Relaxed crystal structures

CaSO4 (P6222), relaxed in r2SCAN:
{"group": "P6_222", "cell": {"a": 6.987, "c": 6.28}, "sites": [["Ca", "3c", 0.5, 0, 0], ["S", "3d", 0.5, 0, 0.5], ["O", "12k", 0.4472, 0.1364, 0.3584]]}

MgS2O7 (P21), relaxed in r2SCAN:
{"group": "P2_1", "cell": {"a": 4.898, "b": 8.199, "c": 7.009, "beta": 107.33}, "sites": [["Mg", "2a", 0.2078, 0.247, 0.2257], ["S", "2a", 0.7693, 0.4792, 0.3979], ["S", "2a", 0.6062, 0.0603, 0.9935], ["O", "2a", 0.404, 0.0668, 0.107], ["O", "2a", 0.8154, 0.1894, 0.0369], ["O", "2a", 0.2788, 0.3988, 1.0121], ["O", "2a", 0.5721, 0.6071, 0.2369], ["O", "2a", 0.5892, 0.3416, 0.4085], ["O", "2a", 0.0096, 0.438, 0.3276], ["O", "2a", 0.1515, 0.0803, 0.4261]]}

SiO(SO4) (I212121), relaxed in r2SCAN:
{"group": "I2_12_12_1", "cell": {"a": 8.177, "b": 5.296, "c": 10.923}, "sites": [["Si", "4c", 0, 0.25, 0.3302], ["S", "4b", 0.25, 0.5923, 0], ["O", "4a", 0.9822, 0, 0.25], ["O", "8d", 0.1646, 0.209, 0.4135], ["O", "8d", 0.1279, 0.5389, 0.5669]]}

CaS2O7 (P21), relaxed in r2SCAN:
{"group": "P2_1", "cell": {"a": 5.3, "b": 8.926, "c": 7.467, "beta": 108.15}, "sites": [["Ca", "2a", 0.1928, 0.24, 0.2205], ["S", "2a", 0.7569, 0.4754, 0.3898], ["S", "2a", 0.4178, 0.5511, 0.0162], ["O", "2a", 0.62, 0.5572, 0.9236], ["O", "2a", 0.2262, 0.6712, 0.9648], ["O", "2a", 0.3038, 0.4037, 0.0145], ["O", "2a", 0.5676, 0.5927, 0.2378], ["O", "2a", 0.5893, 0.3508, 0.4039], ["O", "2a", 0.9716, 0.4351, 0.318], ["O", "2a", 0.8378, 0.5694, 0.5551]]}

CaMg2(SO4)3 (P63/m), relaxed in r2SCAN:
{"group": "P6_3/m", "cell": {"a": 8.32, "c": 7.383}, "sites": [["Ca", "2b", 0, 0, 0], ["Mg", "4f", "1/3", "2/3", 0.9515], ["S", "6h", 0.3294, 0.3623, 0.25], ["O", "6h", 0.5236, 0.3983, 0.25], ["O", "6h", 0.2032, 0.1587, 0.25], ["O", "12i", 0.2945, 0.4388, 0.0854]]}

MgSO4 (Cmcm), relaxed in r2SCAN:
{"group": "Cmcm", "cell": {"a": 5.183, "b": 7.9, "c": 6.464}, "sites": [["Mg", "4a", 0, 0, 0], ["S", "4c", 0, 0.351, 0.25], ["O", "8f", 0, 0.2492, 0.0622], ["O", "8g", 0.2346, 0.4621, 0.25]]}

MgS2O7 (P212121), relaxed in r2SCAN:
{"group": "P2_12_12_1", "cell": {"a": 8.05, "b": 7.951, "c": 8.241}, "sites": [["Mg", "4a", -0.0008, 0.013, -0.0298], ["S", "4a", 0.3929, 0.3946, 0.417], ["S", "4a", 0.5997, 0.6014, 0.6308], ["O", "4a", 0.5572, 0.4324, 0.5274], ["O", "4a", 0.252, 0.457, 0.5067], ["O", "4a", 0.4026, 0.2144, 0.4052], ["O", "4a", 0.4199, 0.4809, 0.2663], ["O", "4a", 0.7781, 0.6044, 0.6228], ["O", "4a", 0.5198, 0.7403, 0.5489], ["O", "4a", 0.5339, 0.5691, 0.7909]]}

Ca3(CO2)(SO4)3 (C222), relaxed in r2SCAN:
{"group": "C222", "cell": {"a": 7.098, "b": 12.196, "c": 6.255}, "sites": [["Ca", "2b", 0, 0.5, 0], ["Ca", "4k", 0.25, 0.25, 0.3356], ["S", "2c", 0.5, 0, 0.5], ["S", "4k", 0.25, 0.25, 0.8333], ["O", "8l", 0.3819, 0.0682, 0.3575], ["O", "8l", 0.7101, 0.156, 0.0234], ["O", "8l", 0.9116, 0.7734, 0.692], ["C", "2a", 0, 0, 0], ["O", "4i", 0, 0, 0.1855]]}
